Relaxed structures: Mg0.125Zn0.875O/Mg0.25Cd0.25Zn0.5O on Mg0.125Zn0.875O(10−10)

Each layer is strained to the substrate's lattice, and an alloy is one quasirandom cell.

Bulk Mg0.25Cd0.25Zn0.5O, strained in its (10-10) plane (4 Cd, 4 Mg, 16 O and 8 Zn atoms), relaxed in r2SCAN+rVV10:
32
Lattice="10.424 0 0 0 6.458 0 0 -3.229 5.9481" pbc="T T T"
O 0.692 1.529 0.868
Zn 3.858 1.605 0.927
O 5.804 1.723 0.878
Zn 9.125 1.657 0.946
O 5.878 4.729 0.9
Zn 3.928 4.833 0.96
Zn 9.033 4.81 0.973
O 0.566 4.933 1.055
O 8.608 0.029 1.881
Mg 6.473 3.207 1.945
Mg 1.307 0.01 1.951
O 3.31 -0.015 1.973
Cd 6.442 0.017 2.022
O 3.473 3.222 2.033
O 8.464 3.21 2.026
Cd 1.279 3.205 2.103
O 0.904 -0.097 3.841
Zn 3.837 -0.039 3.928
Zn 4.016 3.245 3.949
O 5.996 3.231 3.884
Cd 9.134 -0.003 3.962
Mg 8.922 3.249 3.984
O 5.812 -0.018 4.077
O 0.438 3.38 4.056
O 3.281 -1.664 4.961
Mg 1.309 -1.62 4.968
Zn 6.438 -1.628 5
O 3.499 1.628 4.968
Zn 6.424 1.615 4.987
Cd 1.313 1.665 5.012
O 8.392 -1.687 5.085
O 8.404 1.705 5.068

A superlattice of the two layers (8 Cd, 12 Mg, 64 O and 44 Zn atoms), relaxed in r2SCAN:
128
Lattice="10.424 0 0 0 6.458 0 0 0 23.0867" pbc="T T T"
O 0.682 1.628 0.873
Zn 3.847 1.597 0.862
O 5.817 1.595 0.918
Zn 9.11 1.613 0.917
Zn 3.909 4.864 0.906
O 5.883 4.866 0.939
Zn 9.028 4.865 0.952
O 0.572 4.858 1.114
O 3.213 0.001 1.847
O 3.253 3.232 1.817
Zn 6.478 3.212 1.839
Mg 1.244 0.042 1.895
Zn 6.504 0.022 1.886
O 8.474 0.035 1.912
Zn 1.267 3.212 1.897
O 8.455 3.215 1.864
Mg 3.875 0.006 3.707
O 5.833 0.007 3.731
Zn 3.879 3.234 3.71
O 5.86 3.231 3.712
Zn 9.095 3.233 3.73
O 0.67 0.027 3.753
Zn 9.114 0.015 3.767
O 0.651 3.223 3.76
Zn 1.294 1.626 4.705
O 3.274 1.612 4.656
Zn 6.49 1.616 4.659
O 8.466 1.627 4.682
O 8.47 4.849 4.669
Zn 1.285 4.854 4.67
O 3.267 4.856 4.65
Zn 6.492 4.852 4.651
Zn 3.889 1.634 6.537
O 5.867 1.614 6.526
Zn 9.104 1.605 6.542
O 0.662 4.834 6.533
Zn 3.886 4.825 6.532
O 5.866 4.845 6.519
Zn 9.106 4.86 6.534
O 0.657 1.628 6.552
Zn 1.293 6.457 7.444
O 3.277 -0.001 7.484
O 8.466 0 7.486
Mg 1.279 3.233 7.463
O 3.24 3.23 7.499
Zn 6.51 3.231 7.45
O 8.49 3.234 7.466
Zn 6.486 6.456 7.472
O 0.655 0 9.299
O 0.68 3.22 9.321
O 5.843 3.225 9.291
Zn 9.122 3.227 9.332
O 5.87 6.456 9.345
Mg 3.887 3.221 9.356
Zn 3.888 6.454 9.372
Zn 9.102 6.455 9.36
Zn 1.291 4.852 10.24
Zn 1.284 1.597 10.264
O 3.27 1.621 10.321
Zn 6.499 1.637 10.253
O 8.479 1.628 10.28
O 3.274 4.826 10.314
Zn 6.496 4.816 10.252
O 8.475 4.824 10.276
O 0.661 1.506 12.11
O 5.856 1.736 12.093
Zn 9.114 1.659 12.145
O 5.854 4.704 12.09
Zn 9.117 4.782 12.137
O 0.655 4.942 12.068
Zn 3.901 1.606 12.192
Zn 3.9 4.825 12.184
O 8.611 6.448 13.019
Mg 1.336 6.436 13.097
Cd 1.29 3.237 13.231
Mg 6.487 3.222 13.161
O 8.479 3.222 13.218
O 3.331 6.444 13.203
Cd 6.441 6.448 13.205
O 3.482 3.219 13.276
O 0.901 6.327 14.985
O 6.01 3.224 15.092
Zn 3.86 6.421 15.14
Cd 9.133 6.438 15.111
Zn 4.026 3.244 15.172
Mg 8.951 3.241 15.166
O 0.464 3.376 15.206
O 5.84 6.429 15.275
Mg 1.317 4.829 16.14
Cd 1.308 1.64 16.156
O 3.499 1.622 16.171
Zn 6.45 1.606 16.181
O 8.433 1.692 16.234
O 3.287 4.798 16.163
Zn 6.459 4.818 16.205
O 8.415 4.759 16.263
O 5.9 1.505 18.046
O 0.707 4.758 17.992
O 5.826 4.946 18.033
Zn 3.945 1.6 18.096
Zn 9.051 1.584 18.093
Zn 3.875 4.831 18.062
Zn 9.142 4.872 18.075
O 0.587 1.705 18.168
O 8.614 3.25 19.016
Mg 1.316 3.24 19.071
O 3.318 3.213 19.1
O 3.468 6.449 19.145
Mg 6.494 6.439 19.077
O 8.483 6.437 19.146
Cd 6.447 3.244 19.195
Cd 1.276 6.436 19.241
Zn 4.016 0.025 21.046
O 5.998 0.005 21.004
O 0.898 3.152 20.963
Zn 3.845 3.203 21.041
Mg 8.942 0.017 21.09
Cd 9.13 3.225 21.105
O 0.455 0.154 21.215
O 5.825 3.217 21.265
O 3.277 1.573 22.039
Mg 1.31 1.638 22.096
Zn 6.44 1.581 22.147
O 3.497 4.87 22.052
Zn 6.43 4.872 22.138
O 8.392 1.518 22.193
Cd 1.313 4.89 22.177
O 8.411 4.955 22.183
